Relaxed structures: Pm-3m BaNbO3(100) on C2/m CuAl(001)

3 cells of BaNbO3(100) on 2 of CuAl(001), with [010] along [010]; the film is strained by −0.6% and −2.7% in the plane and +1.2% along its normal. The learned potential PET-MAD placed the film on the substrate, for up to three pairs of terminations. DFT then relaxed up to 6 Å on each side of the interface, with the rest of the substrate held and the rest of the film rigid, and the same atoms of each slab alone.

The interface (30 Al, 9 Ba, 30 Cu, 9 Nb and 27 O atoms), relaxed in r2SCAN+rVV10:
105
Lattice="4.0622 0 0 0 11.932 0 0 0 40.96" pbc="T T F"
Cu 4.061 2.421 6.665
Cu 2.027 4.031 6.712
Cu 2.03 8.387 6.665
Cu 4.058 9.997 6.712
Al 4.059 0.181 7.791
Al 2.028 6.147 7.791
Al 2.029 2.011 7.863
Al 4.06 7.977 7.863
Al 4.056 4.26 8.201
Al 2.025 10.226 8.201
Cu 2.03 0.346 9.531
Cu 4.06 1.959 9.528
Cu 4.061 6.312 9.531
Cu 2.029 7.925 9.528
Al 2.03 2.704 10.804
Cu 4.059 4.131 10.793
Al 2.031 5.558 10.751
Al 4.061 8.67 10.804
Cu 2.028 10.097 10.793
Al 4.062 11.524 10.751
Cu 2.031 0.349 12.058
Cu 0 1.987 12.126
Cu 0 6.315 12.058
Cu 2.031 7.953 12.126
Al 0 4.069 13.37
Al 2.031 10.035 13.37
Al 0 0.113 13.585
Al 2.031 6.079 13.585
Al 2.031 2.123 13.801
Al 0 8.088 13.801
Cu 2.031 4.204 15.045
Cu 0 10.17 15.045
Cu 0 5.842 15.113
Cu 2.031 11.808 15.113
Al 0 0.62 16.416
Cu 2.031 2.064 16.39
Al 0 3.508 16.365
Al 2.031 6.586 16.416
Cu 0 8.03 16.39
Al 2.031 9.474 16.365
Cu 2.031 4.248 17.651
Cu 0 5.885 17.737
Cu 0.001 10.219 17.693
Cu 2.031 11.852 17.732
Al 2.032 2.006 18.979
Al 0.001 7.964 18.962
Al 0.001 3.989 19.175
Al 2.032 9.959 19.184
Al 0.001 0.052 19.44
Al 2.032 6.026 19.367
Cu 0.001 2.142 20.666
Cu 2.032 8.105 20.737
Cu 0.001 9.723 20.689
Cu 2.032 3.763 20.775
Cu 2.033 5.932 21.858
Al 2.032 1.651 21.984
Al 0.002 4.49 21.989
Al 0.002 7.392 21.958
Al 2.033 10.209 22.02
Cu 0.002 11.901 21.984
O 2.033 2.03 23.873
O 0.001 4.069 23.889
Nb 2.033 4.119 23.883
Nb 2.033 7.728 23.872
O 0.001 7.79 23.87
O 2.033 9.82 23.89
Nb 2.033 11.904 24.057
O 0.002 11.905 24.155
O 2.033 5.929 24.686
Ba 0.002 2.006 25.983
Ba 0.002 9.85 25.972
O 2.033 3.809 26.108
O 2.033 8.044 26.107
O 2.033 11.892 26.126
Ba 0.002 5.93 26.179
Nb 2.033 3.921 28.133
Nb 2.033 7.936 28.13
Nb 2.033 11.893 28.139
O 2.033 1.945 28.183
O 0.002 3.926 28.164
O 2.033 5.928 28.16
O 0.002 7.931 28.163
O 2.033 9.911 28.184
O 0.002 11.894 28.153
Ba 0.001 1.949 30.189
O 2.034 3.941 30.216
Ba 0.001 5.927 30.189
O 2.034 7.918 30.216
Ba 0.001 9.904 30.189
O 2.034 11.896 30.216
O 2.035 1.95 32.287
O 0.002 3.939 32.297
Nb 2.033 3.939 32.287
O 2.035 5.928 32.287
O 0.002 7.917 32.297
Nb 2.033 7.917 32.287
O 2.035 9.905 32.287
O 0.002 11.894 32.297
Nb 2.033 11.894 32.287
Ba 0.008 1.952 34.28
O 2.031 3.938 34.33
Ba 0.008 5.929 34.28
O 2.031 7.915 34.33
Ba 0.008 9.906 34.28
O 2.031 11.892 34.33

The strained slab of Pm-3m BaNbO3(100) alone (9 Ba, 9 Nb and 27 O atoms), relaxed in r2SCAN+rVV10:
45
Lattice="4.0622 0 0 0 11.932 0 0 0 24" pbc="T T F"
O 2.034 1.965 6.868
O 0.003 3.953 6.878
O 2.034 5.942 6.868
O 0.003 7.931 6.878
O 2.034 9.92 6.868
O 0.003 11.908 6.878
Nb 2.034 3.953 6.962
Nb 2.034 7.93 6.962
Nb 2.034 11.907 6.962
Ba 0.003 1.964 8.861
O 2.034 3.953 8.9
Ba 0.003 5.941 8.86
O 2.034 7.93 8.9
Ba 0.003 9.919 8.861
O 2.034 11.908 8.9
O 2.034 1.964 10.976
O 0.003 3.953 10.979
Nb 2.034 3.953 10.981
O 2.034 5.941 10.976
O 0.003 7.93 10.979
Nb 2.034 7.93 10.981
O 2.034 9.919 10.976
O 0.003 11.907 10.979
Nb 2.034 11.907 10.981
Ba 0.002 1.962 13.02
O 2.035 3.954 13.046
Ba 0.002 5.939 13.02
O 2.035 7.931 13.046
Ba 0.002 9.917 13.02
O 2.035 11.908 13.046
O 2.036 1.963 15.118
O 0.004 3.952 15.127
Nb 2.035 3.952 15.118
O 2.036 5.94 15.118
O 0.004 7.929 15.127
Nb 2.035 7.929 15.118
O 2.036 9.918 15.118
O 0.004 11.907 15.127
Nb 2.035 11.907 15.118
Ba 0.009 1.964 17.111
Ba 0.009 5.942 17.111
Ba 0.009 9.919 17.111
O 2.033 3.95 17.16
O 2.033 7.928 17.16
O 2.033 11.905 17.16

The interface (30 Al, 9 Ba, 30 Cu, 9 Nb and 27 O atoms), relaxed in r2SCAN+rVV10:
105
Lattice="4.0622 0 0 0 11.932 0 0 0 40.96" pbc="T T F"
Cu 4.055 0.29 6.762
Al 2.024 1.685 6.756
Cu 2.024 6.256 6.762
Al 4.056 7.652 6.756
Al 4.056 4.882 6.902
Al 2.025 10.848 6.902
Cu 4.058 2.494 7.907
Cu 2.026 8.46 7.907
Cu 2.026 4.038 7.953
Cu 4.057 10.004 7.953
Al 0 0.186 9.249
Al 2.031 6.152 9.249
Al 2.03 2.207 9.494
Al 4.061 8.173 9.494
Al 4.058 4.18 9.74
Al 2.027 10.146 9.74
Cu 2.03 0.324 10.955
Cu 4.061 1.933 10.988
Cu 4.061 6.29 10.955
Cu 2.03 7.899 10.988
Al 2.031 5.571 12.244
Al 0 11.537 12.244
Al 2.031 2.684 12.296
Cu 0 4.128 12.27
Al 0 8.65 12.296
Cu 2.031 10.094 12.27
Cu 2.031 0.349 13.548
Cu 0 6.315 13.548
Cu 0 1.987 13.615
Cu 2.031 7.953 13.615
Al 0 4.069 14.859
Al 2.031 10.035 14.859
Al 0 0.113 15.075
Al 2.031 6.079 15.075
Al 2.031 2.123 15.29
Al 0 8.088 15.29
Cu 2.031 4.204 16.534
Cu 0 10.17 16.534
Cu 0 5.842 16.602
Cu 2.031 11.808 16.602
Al 0.001 0.616 17.926
Cu 2.032 2.061 17.916
Al 0.001 3.503 17.855
Al 2.032 6.596 17.919
Cu 0.001 8.031 17.879
Al 2.032 9.461 17.884
Cu 2.032 4.21 19.134
Cu 0.002 10.202 19.145
Cu 0.001 5.857 19.159
Cu 2.032 11.828 19.17
Al 0.002 7.906 20.459
Al 2.034 1.921 20.588
Al 0.001 4.101 20.724
Al 2.033 6.003 20.842
Al 2.034 10.106 20.811
Al 0.003 0.049 20.877
Cu 2.032 8.046 22.021
Cu 0.003 2.14 22.064
Cu 2.032 3.87 22.053
Cu 0.003 9.75 22.059
Nb 2.039 5.943 23.902
O 0.003 1.944 24.042
Nb 2.034 1.917 23.971
O 0.001 5.949 23.981
O 2.034 7.937 24.003
Nb 2.034 9.973 23.953
O 2.034 11.917 24.018
O 2.034 3.944 24.06
O 0.003 9.933 24.059
O 2.034 1.955 26.015
Ba 0.004 3.974 25.96
O 2.035 5.952 25.99
Ba 0.004 7.916 25.951
O 2.034 9.928 26.01
Ba 0.004 11.905 26.003
O 0.004 1.968 28.078
Nb 2.035 1.968 28.071
O 2.035 3.959 28.072
O 0.004 5.942 28.07
Nb 2.035 5.943 28.055
O 2.035 7.927 28.073
O 0.004 9.915 28.077
Nb 2.035 9.916 28.067
O 2.035 11.908 28.081
O 2.036 1.967 30.131
Ba 0.003 3.953 30.105
O 2.036 5.944 30.131
Ba 0.003 7.93 30.105
O 2.036 9.921 30.131
Ba 0.003 11.907 30.105
O 0.005 1.965 32.212
Nb 2.036 1.965 32.202
O 2.037 3.954 32.202
O 0.005 5.942 32.212
Nb 2.036 5.943 32.202
O 2.037 7.931 32.202
O 0.005 9.92 32.212
Nb 2.036 9.92 32.202
O 2.037 11.908 32.202
O 2.034 1.963 34.245
Ba 0.01 3.955 34.196
O 2.034 5.941 34.245
Ba 0.01 7.932 34.196
O 2.034 9.918 34.245
Ba 0.01 11.909 34.196

The interface (30 Al, 9 Ba, 30 Cu, 9 Nb and 27 O atoms), relaxed in r2SCAN+rVV10:
105
Lattice="4.0622 0 0 0 11.932 0 0 0 40.96" pbc="T T F"
Al 4.059 0.045 6.746
Al 2.028 6.011 6.746
Al 2.025 2.29 6.755
Al 4.056 8.256 6.755
Al 4.056 4.137 7.11
Al 2.025 10.103 7.11
Cu 2.03 0.354 8.31
Cu 4.059 1.963 8.346
Cu 4.061 6.32 8.31
Cu 2.028 7.929 8.346
Al 2.03 5.584 9.62
Al 4.061 11.55 9.62
Al 2.029 2.708 9.656
Cu 4.058 4.15 9.687
Al 4.06 8.674 9.656
Cu 2.027 10.116 9.687
Cu 2.029 0.366 10.946
Cu 4.06 6.332 10.946
Cu 4.06 1.979 10.97
Cu 2.029 7.945 10.97
Al 0 4.069 12.217
Al 2.031 10.035 12.217
Al 0 0.113 12.432
Al 2.031 6.079 12.432
Al 2.031 2.123 12.648
Al 0 8.088 12.648
Cu 2.031 4.204 13.892
Cu 0 10.17 13.892
Cu 0 5.842 13.959
Cu 2.031 11.808 13.959
Cu 2.031 2.064 15.237
Al 0 3.508 15.211
Cu 0 8.03 15.237
Al 2.031 9.474 15.211
Al 0 0.62 15.263
Al 2.031 6.586 15.263
Cu 2.031 4.252 16.515
Cu 0 10.218 16.515
Cu 0 5.889 16.583
Cu 2.031 11.855 16.583
Al 0.001 7.957 17.838
Al 2.032 1.991 17.856
Al 0.001 4.021 18.048
Al 2.032 10.008 18.082
Al 0.001 0.069 18.234
Al 2.032 6.013 18.286
Cu 0.002 2.136 19.5
Cu 2.032 3.791 19.526
Cu 2.033 8.091 19.485
Cu 0.002 9.748 19.54
Cu 0.002 11.919 20.782
Al 2.033 1.437 20.898
Al 0.002 4.535 20.897
Cu 2.033 5.948 20.91
Al 0.002 7.38 20.856
Al 2.033 10.494 20.932
Cu 2.033 3.756 22.043
Cu 2.033 8.155 22.009
Cu 0.002 2.217 22.051
Cu 0.002 9.693 22.075
Nb 2.038 5.942 23.895
Nb 2.034 1.908 23.983
O 0.001 5.939 23.993
O 2.034 7.918 24.037
Nb 2.034 9.965 23.986
O 0.003 1.934 24.07
O 2.034 3.953 24.056
O 0.003 9.938 24.076
O 2.034 11.905 24.058
O 2.034 1.959 26.048
Ba 0.004 3.97 25.963
O 2.035 5.937 25.997
Ba 0.003 7.901 25.965
O 2.034 9.909 26.044
Ba 0.003 11.903 26.025
O 0.003 1.963 28.102
Nb 2.034 1.963 28.084
O 2.034 3.952 28.093
O 0.003 5.935 28.084
Nb 2.034 5.935 28.067
O 2.034 7.918 28.093
O 0.003 9.907 28.1
Nb 2.034 9.907 28.086
O 2.034 11.901 28.099
O 2.035 1.959 30.15
Ba 0.002 3.945 30.123
O 2.035 5.936 30.15
Ba 0.002 7.922 30.123
O 2.035 9.914 30.15
Ba 0.002 11.899 30.123
O 0.004 1.957 32.231
Nb 2.035 1.957 32.221
O 2.036 3.946 32.221
O 0.004 5.935 32.231
Nb 2.035 5.935 32.221
O 2.036 7.923 32.221
O 0.004 9.912 32.231
Nb 2.035 9.912 32.221
O 2.036 11.9 32.221
Ba 0.009 3.947 34.214
Ba 0.009 7.924 34.214
Ba 0.009 11.902 34.214
O 2.033 1.955 34.263
O 2.033 5.933 34.263
O 2.033 9.91 34.263
